Relaxed structures from a DFT study of Ge on Al's site at the I1 stacking fault on (0001) in AlN (P63mc)

They can include metastable forms and reference structures, such as a clean host or a free molecule. Learned potentials proposed many of the starting structures, and made any amorphous part.

A guest at one site (Al131GeN132, charge +1), relaxed in r2SCAN:
264
Lattice="9.3213 -5.3817 0 0 10.7633 0 -1.5536 0.8969 27.4203" pbc="T T T"
N 4.661 -2.691 1.888
N 7.768 -2.691 1.887
N 0 0 1.888
N 3.107 0 1.888
N 6.215 0 1.888
N 1.554 2.691 1.888
N 4.661 2.691 1.888
N 7.768 2.691 1.887
N 0 5.381 1.887
N 3.107 5.381 1.887
N 6.214 5.381 1.887
N 1.554 8.072 1.888
Al 7.768 -4.485 2.482
Al 3.107 -1.794 2.482
Al 6.215 -1.794 2.482
Al 1.554 0.897 2.482
Al 4.661 0.897 2.482
Al 7.768 0.897 2.481
Al 0 3.588 2.482
Al 3.107 3.588 2.482
Al 6.214 3.588 2.481
Al 1.554 6.278 2.481
Al 4.661 6.278 2.481
Al 0 8.969 2.482
N 7.768 -4.485 4.379
N 3.107 -1.794 4.379
N 6.214 -1.794 4.379
N 1.554 0.897 4.379
N 4.661 0.897 4.379
N 7.768 0.897 4.379
N 0 3.588 4.379
N 3.107 3.588 4.379
N 6.214 3.588 4.379
N 1.554 6.278 4.379
N 4.661 6.278 4.379
N 0 8.969 4.379
Al 4.661 -2.691 4.968
Al 7.768 -2.691 4.968
Al 0 0 4.969
Al 3.107 0 4.968
Al 6.214 0 4.968
Al 1.554 2.691 4.969
Al 4.661 2.691 4.968
Al 7.768 2.691 4.968
Al 0 5.381 4.968
Al 3.107 5.381 4.968
Al 6.214 5.381 4.968
Al 1.554 8.072 4.968
N 4.661 -2.691 6.868
N 7.768 -2.691 6.868
N 0 0 6.869
N 3.107 0 6.869
N 6.215 0 6.868
N 1.554 2.691 6.869
N 4.661 2.691 6.868
N 7.768 2.691 6.868
N 0 5.382 6.868
N 3.107 5.382 6.868
N 6.214 5.381 6.868
N 1.554 8.072 6.868
Al 7.768 -4.485 7.454
Al 3.107 -1.794 7.453
Al 6.214 -1.794 7.454
Al 1.554 0.897 7.454
Al 4.661 0.897 7.453
Al 7.768 0.897 7.454
Al 0 3.588 7.454
Al 3.108 3.588 7.454
Al 6.214 3.588 7.454
Al 1.554 6.278 7.454
Al 4.661 6.278 7.454
Al 0 8.969 7.454
N 7.768 -4.485 9.356
N 3.108 -1.794 9.356
N 6.215 -1.794 9.356
N 1.554 0.897 9.357
N 4.661 0.897 9.356
N 7.768 0.897 9.356
N 0 3.588 9.356
N 3.108 3.588 9.356
N 6.214 3.588 9.356
N 1.554 6.279 9.356
N 4.661 6.279 9.356
N 0 8.969 9.356
Al 4.661 -2.691 9.938
Al 7.768 -2.691 9.937
Al -0.001 -0.001 9.936
Al 3.108 -0.001 9.936
Al 6.215 0 9.938
Al 1.554 2.692 9.936
Al 4.661 2.691 9.937
Al 7.768 2.69 9.938
Al 0 5.382 9.938
Al 3.108 5.382 9.938
Al 6.214 5.381 9.938
Al 1.554 8.072 9.937
N 4.662 -2.691 11.843
N 7.769 -2.691 11.843
N -0.001 -0.001 11.843
N 3.108 -0.001 11.843
N 6.215 0 11.843
N 1.554 2.692 11.843
N 4.661 2.691 11.843
N 7.768 2.69 11.843
N 0 5.382 11.843
N 3.108 5.382 11.843
N 6.214 5.381 11.843
N 1.554 8.073 11.843
Al 3.109 -1.796 12.42
Al 6.215 -1.794 12.423
Al 1.554 0.897 12.41
Al 4.663 0.896 12.42
Al 7.768 0.897 12.423
Al 0 3.59 12.42
Al 3.108 3.59 12.42
Al 6.215 3.588 12.423
Al 1.554 6.279 12.423
Al 4.661 6.279 12.423
Al 7.766 6.278 12.42
Al -0.001 8.968 12.42
N 7.769 -4.484 14.345
N 3.107 -1.793 14.345
N 6.214 -1.794 14.343
N 1.554 0.897 14.34
N 4.66 0.897 14.345
N 7.768 0.897 14.344
N 0.001 3.586 14.345
N 3.108 3.586 14.345
N 6.215 3.588 14.343
N 1.554 6.278 14.343
N 4.661 6.278 14.344
N 0.002 8.97 14.345
Al 6.213 -3.587 14.936
Al 1.554 -0.898 14.906
Al 4.663 -0.898 14.937
Al 7.767 -0.896 14.936
Al 0 1.794 14.906
Al 3.109 1.794 14.906
Al 6.216 1.795 14.936
Al 1.554 4.487 14.937
Al 4.663 4.485 14.936
Al 7.766 4.483 14.937
Al 0.001 7.173 14.936
Al 3.108 7.173 14.936
N 6.221 -3.588 16.84
N 1.554 -0.877 16.843
N 4.662 -0.897 16.842
N 7.772 -0.902 16.84
N 0.018 1.784 16.843
N 3.091 1.784 16.843
N 6.209 1.793 16.84
N 1.554 4.485 16.842
N 4.658 4.479 16.84
N 7.768 4.484 16.842
N 0.004 7.181 16.84
N 3.105 7.181 16.84
Al 3.131 -1.806 17.443
Al 6.218 -1.796 17.436
Ge 1.554 0.897 17.442
Al 4.683 0.882 17.443
Al 7.769 0.897 17.432
Al 0.003 3.614 17.443
Al 3.106 3.614 17.443
Al 6.212 3.586 17.436
Al 1.554 6.282 17.436
Al 4.661 6.278 17.432
Al 7.747 6.264 17.443
Al -0.023 8.958 17.443
N 7.771 -4.485 19.33
N 3.107 -1.792 19.33
N 6.214 -1.794 19.331
N 1.554 0.897 19.319
N 4.659 0.896 19.33
N 7.768 0.897 19.328
N 0.002 3.585 19.33
N 3.106 3.585 19.33
N 6.215 3.588 19.331
N 1.554 6.278 19.331
N 4.661 6.278 19.328
N 0.002 8.971 19.33
Al 6.211 -3.587 19.934
Al 4.664 -0.899 19.938
Al 7.765 -0.894 19.934
Al -0.024 1.808 19.947
Al 3.132 1.808 19.947
Al 6.219 1.795 19.934
Al 1.554 4.488 19.938
Al 4.665 4.487 19.934
Al 7.765 4.483 19.938
Al 0 7.171 19.934
Al 3.109 7.171 19.934
Al 1.554 9.838 19.947
N 6.216 -3.589 21.824
N 1.554 -0.892 21.824
N 4.661 -0.897 21.826
N 7.77 -0.898 21.824
N 0.005 1.791 21.824
N 3.103 1.791 21.824
N 6.213 1.793 21.824
N 1.554 4.484 21.826
N 4.66 4.483 21.824
N 7.768 4.484 21.826
N 0.001 7.177 21.824
N 3.108 7.177 21.824
Al 3.11 -1.795 22.432
Al 6.216 -1.795 22.43
Al 1.554 0.897 22.442
Al 4.663 0.895 22.432
Al 7.768 0.897 22.429
Al 0.001 3.59 22.432
Al 3.107 3.59 22.432
Al 6.214 3.587 22.43
Al 1.554 6.28 22.43
Al 4.661 6.278 22.429
Al 7.766 6.276 22.432
Al -0.002 8.968 22.432
N 7.769 -4.485 24.321
N 3.107 -1.794 24.321
N 6.214 -1.794 24.32
N 1.554 0.897 24.325
N 4.66 0.897 24.321
N 7.768 0.897 24.32
N 0 3.586 24.321
N 3.107 3.586 24.321
N 6.215 3.587 24.32
N 1.554 6.278 24.32
N 4.661 6.278 24.32
N 0.001 8.97 24.321
Al 6.214 -3.588 24.922
Al 4.661 -0.897 24.923
Al 7.768 -0.897 24.922
Al -0.001 1.794 24.926
Al 3.108 1.794 24.926
Al 6.215 1.794 24.922
Al 1.554 4.485 24.923
Al 4.661 4.485 24.922
Al 7.768 4.484 24.923
Al 0 7.175 24.922
Al 3.107 7.175 24.922
Al 1.554 9.865 24.926
N 6.215 -3.588 26.815
N 1.554 -0.897 26.817
N 4.661 -0.897 26.815
N 7.768 -0.897 26.815
N 0 1.794 26.817
N 3.107 1.794 26.817
N 6.214 1.793 26.815
N 1.554 4.484 26.815
N 4.661 4.484 26.815
N 7.768 4.484 26.815
N 0 7.175 26.815
N 3.107 7.175 26.815
Al 3.108 -1.795 27.414
Al 6.215 -1.794 27.413
Al -1.554 0.896 27.414
Al 1.554 0.897 27.415
Al 4.661 0.896 27.414
Al 0 3.588 27.414
Al 3.107 3.588 27.414
Al 6.214 3.587 27.413
Al -1.553 6.278 27.413
Al 1.554 6.278 27.413
Al 4.661 6.278 27.413
Al 0 8.969 27.414

A guest at one site (Al131GeN132, charge +1), relaxed in r2SCAN:
264
Lattice="9.3213 -5.3817 0 0 10.7633 0 -1.5536 0.8969 27.4203" pbc="T T T"
Al 3.131 -0.014 -0.003
N 4.659 -2.69 1.875
N 7.768 -2.69 1.877
N 0.004 0.003 1.874
N 3.102 0.003 1.875
N 6.212 0.001 1.875
N 1.553 2.686 1.874
N 4.66 2.691 1.877
N 7.769 2.692 1.875
N 0 5.38 1.875
N 3.107 5.38 1.875
N 6.215 5.383 1.875
N 1.553 8.073 1.877
Al 7.766 -4.483 2.483
Al 6.213 -1.793 2.48
Al 1.553 0.897 2.492
Al 4.662 0.899 2.483
Al 7.768 0.897 2.48
Al -0.003 3.589 2.483
Al 3.109 3.589 2.483
Al 6.215 3.589 2.48
Al 1.553 6.278 2.48
Al 4.66 6.279 2.48
Al 0 8.967 2.483
Al 3.106 8.967 2.483
N 7.768 -4.485 4.372
N 3.107 -1.793 4.372
N 6.214 -1.794 4.371
N 1.553 0.897 4.376
N 4.66 0.897 4.372
N 7.768 0.897 4.371
N 0.001 3.588 4.372
N 3.106 3.588 4.372
N 6.214 3.588 4.371
N 1.553 6.279 4.371
N 4.66 6.279 4.371
N 0 8.971 4.372
Al 4.661 -2.691 4.973
Al 7.767 -2.69 4.974
Al -0.001 0 4.977
Al 3.108 0 4.977
Al 6.214 0 4.973
Al 1.553 2.692 4.977
Al 4.661 2.691 4.974
Al 7.767 2.691 4.973
Al 0 5.382 4.973
Al 3.107 5.382 4.973
Al 6.214 5.382 4.973
Al 1.553 8.073 4.974
N 4.66 -2.691 6.866
N 7.768 -2.691 6.866
N 0 0 6.868
N 3.107 0 6.868
N 6.214 0 6.866
N 1.553 2.691 6.868
N 4.66 2.691 6.866
N 7.768 2.691 6.866
N 0 5.382 6.866
N 3.107 5.382 6.866
N 6.214 5.382 6.866
N 1.553 8.073 6.866
Al 7.767 -4.484 7.465
Al 3.107 -1.794 7.465
Al 6.214 -1.794 7.464
Al 1.553 0.897 7.466
Al 4.661 0.897 7.465
Al 7.768 0.897 7.464
Al 0 3.588 7.465
Al 3.107 3.588 7.465
Al 6.214 3.588 7.464
Al 1.553 6.279 7.464
Al 4.661 6.279 7.464
Al 0 8.969 7.465
N 7.768 -4.484 9.359
N 3.107 -1.794 9.359
N 6.214 -1.794 9.359
N 1.553 0.897 9.36
N 4.661 0.897 9.359
N 7.768 0.897 9.359
N 0 3.588 9.359
N 3.107 3.588 9.359
N 6.214 3.588 9.359
N 1.554 6.279 9.359
N 4.661 6.279 9.359
N 0 8.97 9.359
Al 4.661 -2.691 9.953
Al 7.768 -2.691 9.953
Al 0 0 9.953
Al 3.107 0 9.953
Al 6.214 0 9.953
Al 1.554 2.691 9.953
Al 4.661 2.691 9.953
Al 7.768 2.691 9.953
Al 0 5.382 9.953
Al 3.107 5.382 9.953
Al 6.214 5.382 9.953
Al 1.554 8.073 9.953
N 4.661 -2.691 11.851
N 7.768 -2.691 11.851
N 0 0 11.851
N 3.107 0 11.851
N 6.214 0 11.851
N 1.554 2.691 11.851
N 4.661 2.691 11.851
N 7.768 2.691 11.851
N 0 5.382 11.851
N 3.107 5.382 11.851
N 6.214 5.382 11.851
N 1.554 8.073 11.851
Al 7.768 -4.485 12.441
Al 3.107 -1.794 12.441
Al 6.214 -1.794 12.441
Al 1.554 0.897 12.441
Al 4.661 0.897 12.441
Al 7.768 0.897 12.441
Al 0 3.588 12.441
Al 3.107 3.588 12.441
Al 6.214 3.588 12.441
Al 1.554 6.279 12.441
Al 4.661 6.279 12.441
Al 0 8.97 12.441
N 7.768 -4.485 14.355
N 3.107 -1.794 14.354
N 6.215 -1.794 14.355
N 1.554 0.897 14.355
N 4.661 0.897 14.354
N 7.768 0.897 14.354
N 0 3.588 14.355
N 3.107 3.588 14.355
N 6.215 3.588 14.354
N 1.554 6.279 14.354
N 4.661 6.279 14.354
N 0 8.969 14.355
Al 6.214 -3.588 14.952
Al 1.554 -0.897 14.952
Al 4.661 -0.897 14.952
Al 7.768 -0.897 14.952
Al 0 1.794 14.953
Al 3.108 1.794 14.952
Al 6.215 1.794 14.952
Al 1.554 4.485 14.952
Al 4.661 4.485 14.952
Al 7.768 4.485 14.952
Al 0 7.176 14.952
Al 3.107 7.176 14.952
N 6.214 -3.588 16.855
N 1.554 -0.897 16.855
N 4.661 -0.897 16.854
N 7.768 -0.897 16.855
N 0 1.794 16.857
N 3.108 1.794 16.855
N 6.215 1.794 16.854
N 1.554 4.485 16.855
N 4.661 4.485 16.854
N 7.768 4.485 16.855
N 0 7.176 16.854
N 3.108 7.176 16.854
Al 7.767 -4.485 17.435
Al 3.108 -1.794 17.435
Al 6.214 -1.794 17.435
Al 1.555 0.896 17.435
Al 4.662 0.897 17.435
Al 7.768 0.898 17.435
Al 0 3.589 17.435
Al 3.108 3.588 17.435
Al 6.214 3.587 17.435
Al 1.554 6.279 17.435
Al 4.66 6.279 17.435
Al 0 8.969 17.435
N 3.108 -1.794 19.341
N 6.214 -1.794 19.341
N 1.555 0.896 19.343
N 4.662 0.897 19.341
N 7.768 0.898 19.341
N 0 3.589 19.343
N 3.108 3.588 19.341
N 6.214 3.587 19.341
N 1.554 6.279 19.341
N 4.66 6.279 19.341
N 7.767 6.278 19.343
N 0 8.969 19.341
Al 6.212 -3.587 19.917
Al 4.661 -0.897 19.92
Al 7.766 -0.895 19.917
Al 0 1.794 19.908
Al 3.11 1.795 19.917
Al 6.215 1.794 19.92
Al 1.556 4.487 19.917
Al 4.661 4.485 19.92
Al 7.767 4.482 19.917
Al 0 7.175 19.92
Al 3.107 7.176 19.92
Al 1.555 9.864 19.917
N 6.215 -3.588 21.828
N 1.554 -0.896 21.828
N 4.661 -0.897 21.826
N 7.768 -0.897 21.828
N 0 1.794 21.822
N 3.107 1.794 21.827
N 6.214 1.794 21.827
N 1.553 4.485 21.828
N 4.661 4.485 21.826
N 7.768 4.485 21.828
N 0 7.176 21.826
N 3.107 7.176 21.827
Al 7.767 -4.485 22.373
Al 3.109 -1.795 22.406
Al 6.212 -1.792 22.406
Al 1.555 0.897 22.373
Al 4.663 0.896 22.406
Al 7.768 0.899 22.406
Al 0 3.589 22.373
Al 3.11 3.589 22.406
Al 6.213 3.587 22.406
Al 1.554 6.281 22.406
Al 4.659 6.278 22.406
Al 0 8.967 22.406
N 7.785 -4.475 24.312
N 3.104 -1.788 24.31
N 6.214 -1.793 24.312
N 1.536 0.907 24.312
N 4.655 0.897 24.31
N 7.771 0.892 24.31
N 0 3.568 24.312
N 3.107 3.588 24.312
N 6.217 3.593 24.31
N 1.551 6.274 24.31
N 4.667 6.279 24.31
N 0 8.969 24.312
Al 6.193 -3.573 24.913
Al 4.657 -0.895 24.907
Al 7.745 -0.885 24.913
Ge 0 1.794 24.911
Al 3.128 1.809 24.913
Al 6.214 1.794 24.903
Al 1.577 4.496 24.913
Al 4.664 4.487 24.907
Al 7.77 4.459 24.913
Al 0 7.172 24.907
Al 3.107 7.176 24.903
Al 1.552 9.841 24.913
N 6.217 -3.587 26.801
N 1.552 -0.894 26.801
N 4.661 -0.897 26.802
N 7.769 -0.899 26.801
N 0 1.794 26.789
N 3.104 1.794 26.801
N 6.214 1.794 26.799
N 1.552 4.483 26.801
N 4.66 4.485 26.802
N 7.769 4.487 26.801
N 0 7.176 26.802
N 3.107 7.176 26.799
Al 3.11 -1.796 27.405
Al 6.211 -1.792 27.409
Al 4.665 0.896 27.405
Al 7.767 0.901 27.405
Al 0 3.616 27.418
Al 3.11 3.59 27.409
Al 6.211 3.585 27.405
Al 1.554 6.283 27.405
Al 4.656 6.278 27.405
Al 7.744 6.265 27.418
Al 0 8.966 27.409

A guest at one site (Al131GeN132, charge +1), relaxed in r2SCAN:
264
Lattice="9.3213 -5.3817 0 0 10.7633 0 -1.5536 0.8969 27.4203" pbc="T T T"
N 4.661 -2.69 1.872
N 7.77 -2.693 1.871
N 0.001 0 1.859
N 3.105 0 1.871
N 6.215 0 1.869
N 1.553 2.689 1.871
N 4.662 2.691 1.872
N 7.77 2.693 1.871
N 0.001 5.381 1.872
N 3.108 5.382 1.869
N 6.217 5.382 1.871
N 1.553 8.075 1.871
Al 7.744 -4.471 2.488
Al 3.111 -1.795 2.479
Al 6.212 -1.791 2.475
Al 1.578 0.911 2.488
Al 4.665 0.898 2.475
Al 7.767 0.893 2.475
Al 0.001 3.591 2.479
Al 3.111 3.591 2.475
Al 6.212 3.586 2.479
Al 1.555 6.275 2.475
Al 4.657 6.28 2.475
Al 0.001 8.942 2.488
N 7.773 -4.487 4.365
N 3.108 -1.794 4.368
N 6.216 -1.795 4.366
N 1.55 0.894 4.365
N 4.66 0.896 4.366
N 7.768 0.899 4.366
N 0.001 3.588 4.368
N 3.106 3.587 4.366
N 6.215 3.588 4.368
N 1.554 6.28 4.366
N 4.663 6.278 4.366
N 0.001 8.975 4.365
Al 4.662 -2.691 4.971
Al 7.769 -2.688 4.973
Al 0.001 0 4.983
Al 3.11 -0.002 4.973
Al 6.215 0 4.971
Al 1.553 2.693 4.973
Al 4.66 2.69 4.971
Al 7.766 2.69 4.974
Al 0.001 5.383 4.971
Al 3.108 5.382 4.971
Al 6.213 5.38 4.974
Al 1.557 8.072 4.974
N 4.661 -2.691 6.862
N 7.768 -2.692 6.862
N 0.001 0 6.867
N 3.107 0.001 6.863
N 6.215 0 6.862
N 1.554 2.69 6.863
N 4.661 2.691 6.862
N 7.769 2.691 6.862
N 0.001 5.382 6.862
N 3.108 5.382 6.862
N 6.216 5.382 6.863
N 1.553 8.073 6.863
Al 7.767 -4.484 7.468
Al 3.108 -1.794 7.465
Al 6.214 -1.794 7.464
Al 1.555 0.898 7.468
Al 4.662 0.897 7.464
Al 7.768 0.897 7.464
Al 0.001 3.588 7.465
Al 3.108 3.588 7.464
Al 6.215 3.588 7.465
Al 1.554 6.278 7.464
Al 4.661 6.279 7.464
Al 0.001 8.968 7.468
N 7.768 -4.485 9.359
N 3.108 -1.794 9.357
N 6.215 -1.794 9.357
N 1.554 0.897 9.359
N 4.661 0.897 9.357
N 7.768 0.897 9.357
N 0.001 3.588 9.357
N 3.108 3.588 9.357
N 6.215 3.588 9.357
N 1.554 6.279 9.357
N 4.661 6.279 9.357
N 0.001 8.969 9.359
Al 4.661 -2.691 9.955
Al 7.768 -2.69 9.956
Al 0.001 0 9.957
Al 3.108 0 9.956
Al 6.215 0 9.955
Al 1.554 2.691 9.956
Al 4.661 2.691 9.955
Al 7.768 2.691 9.956
Al 0.001 5.382 9.955
Al 3.108 5.382 9.955
Al 6.214 5.382 9.956
Al 1.554 8.072 9.956
N 4.661 -2.691 11.85
N 7.768 -2.691 11.851
N 0.001 0 11.851
N 3.108 0 11.851
N 6.215 0 11.85
N 1.554 2.691 11.851
N 4.661 2.691 11.85
N 7.768 2.691 11.851
N 0.001 5.382 11.85
N 3.108 5.382 11.85
N 6.215 5.382 11.851
N 1.554 8.073 11.851
Al 7.768 -4.485 12.445
Al 3.108 -1.794 12.445
Al 6.215 -1.794 12.445
Al 1.554 0.897 12.445
Al 4.661 0.897 12.445
Al 7.768 0.897 12.445
Al 0.001 3.588 12.445
Al 3.108 3.588 12.445
Al 6.215 3.588 12.445
Al 1.554 6.279 12.445
Al 4.661 6.279 12.445
Al 0 8.969 12.445
N 7.768 -4.485 14.356
N 3.108 -1.794 14.355
N 6.215 -1.794 14.355
N 1.554 0.897 14.355
N 4.661 0.897 14.355
N 7.768 0.897 14.355
N 0 3.588 14.355
N 3.108 3.588 14.355
N 6.215 3.588 14.355
N 1.554 6.279 14.355
N 4.661 6.279 14.355
N 0 8.97 14.355
Al 6.215 -3.588 14.957
Al 1.554 -0.897 14.957
Al 4.661 -0.897 14.957
Al 7.768 -0.897 14.957
Al 0 1.794 14.957
Al 3.108 1.794 14.957
Al 6.215 1.794 14.957
Al 1.554 4.485 14.957
Al 4.661 4.485 14.957
Al 7.768 4.485 14.957
Al 0 7.176 14.957
Al 3.108 7.176 14.957
N 6.215 -3.588 16.857
N 1.554 -0.897 16.857
N 4.661 -0.897 16.856
N 7.768 -0.897 16.857
N 0 1.794 16.857
N 3.108 1.794 16.856
N 6.215 1.794 16.856
N 1.554 4.485 16.856
N 4.661 4.485 16.857
N 7.768 4.485 16.857
N 0 7.176 16.856
N 3.108 7.176 16.856
Al 7.768 -4.485 17.443
Al 3.108 -1.794 17.441
Al 6.215 -1.794 17.442
Al 1.554 0.897 17.442
Al 4.661 0.897 17.441
Al 7.768 0.897 17.441
Al 0.001 3.588 17.442
Al 3.108 3.588 17.441
Al 6.215 3.588 17.442
Al 1.554 6.279 17.441
Al 4.661 6.279 17.442
Al 0.001 8.969 17.441
N 7.768 -4.485 19.347
N 3.108 -1.794 19.344
N 6.215 -1.794 19.345
N 1.554 0.897 19.345
N 4.661 0.897 19.344
N 7.768 0.897 19.344
N 0.001 3.588 19.345
N 3.108 3.588 19.344
N 6.215 3.588 19.345
N 1.554 6.279 19.344
N 4.661 6.279 19.345
N 0.001 8.969 19.345
Al 6.214 -3.587 19.925
Al 1.554 -0.897 19.925
Al 4.661 -0.896 19.926
Al 7.768 -0.896 19.925
Al 0.002 1.795 19.925
Al 3.108 1.794 19.926
Al 6.215 1.793 19.926
Al 1.555 4.485 19.926
Al 4.661 4.485 19.925
Al 7.768 4.483 19.925
Al 0.001 7.175 19.926
Al 3.107 7.176 19.926
N 6.213 -3.587 21.833
N 1.554 -0.897 21.831
N 4.661 -0.896 21.831
N 7.768 -0.897 21.831
N 0.002 1.795 21.833
N 3.108 1.794 21.831
N 6.214 1.793 21.831
N 1.554 4.485 21.831
N 4.661 4.485 21.831
N 7.768 4.483 21.833
N 0.001 7.175 21.831
N 3.107 7.176 21.831
Al 7.768 -4.485 22.398
Al 3.108 -1.794 22.41
Al 6.214 -1.791 22.408
Al 1.557 0.896 22.408
Al 4.661 0.897 22.411
Al 7.768 0.898 22.41
Al 0.001 3.591 22.408
Al 3.107 3.588 22.41
Al 6.212 3.586 22.408
Al 1.554 6.279 22.411
Al 4.658 6.278 22.408
Al 0.003 8.967 22.407
N 7.768 -4.485 24.312
N 3.107 -1.794 24.316
N 6.215 -1.794 24.318
N 1.554 0.897 24.318
N 4.661 0.897 24.317
N 7.768 0.897 24.316
N 0 3.587 24.318
N 3.108 3.588 24.316
N 6.215 3.588 24.318
N 1.554 6.279 24.317
N 4.662 6.279 24.318
N 0 8.97 24.318
Al 6.214 -3.587 24.863
Al 1.556 -0.898 24.897
Al 4.659 -0.896 24.896
Al 7.768 -0.894 24.897
Al 0.001 1.794 24.863
Al 3.109 1.795 24.896
Al 6.215 1.792 24.896
Al 1.556 4.486 24.896
Al 4.659 4.483 24.897
Al 7.768 4.484 24.863
Al 0 7.174 24.896
Al 3.106 7.177 24.896
N 6.232 -3.598 26.802
N 1.554 -0.897 26.802
N 4.664 -0.902 26.801
N 7.768 -0.896 26.802
N -0.017 1.784 26.802
N 3.102 1.794 26.801
N 6.218 1.799 26.801
N 1.551 4.48 26.801
N 4.661 4.485 26.802
N 7.768 4.505 26.802
N -0.002 7.181 26.801
N 3.114 7.176 26.801
Al 3.111 -1.796 27.398
Al 6.217 -1.768 27.404
Ge -1.553 0.897 27.402
Al 1.576 0.883 27.404
Al 4.661 0.897 27.394
Al -0.001 3.614 27.404
Al 3.104 3.586 27.398
Al 6.191 3.577 27.404
Al -1.553 6.283 27.398
Al 1.554 6.279 27.394
Al 4.64 6.264 27.404
Al 0.024 8.958 27.404
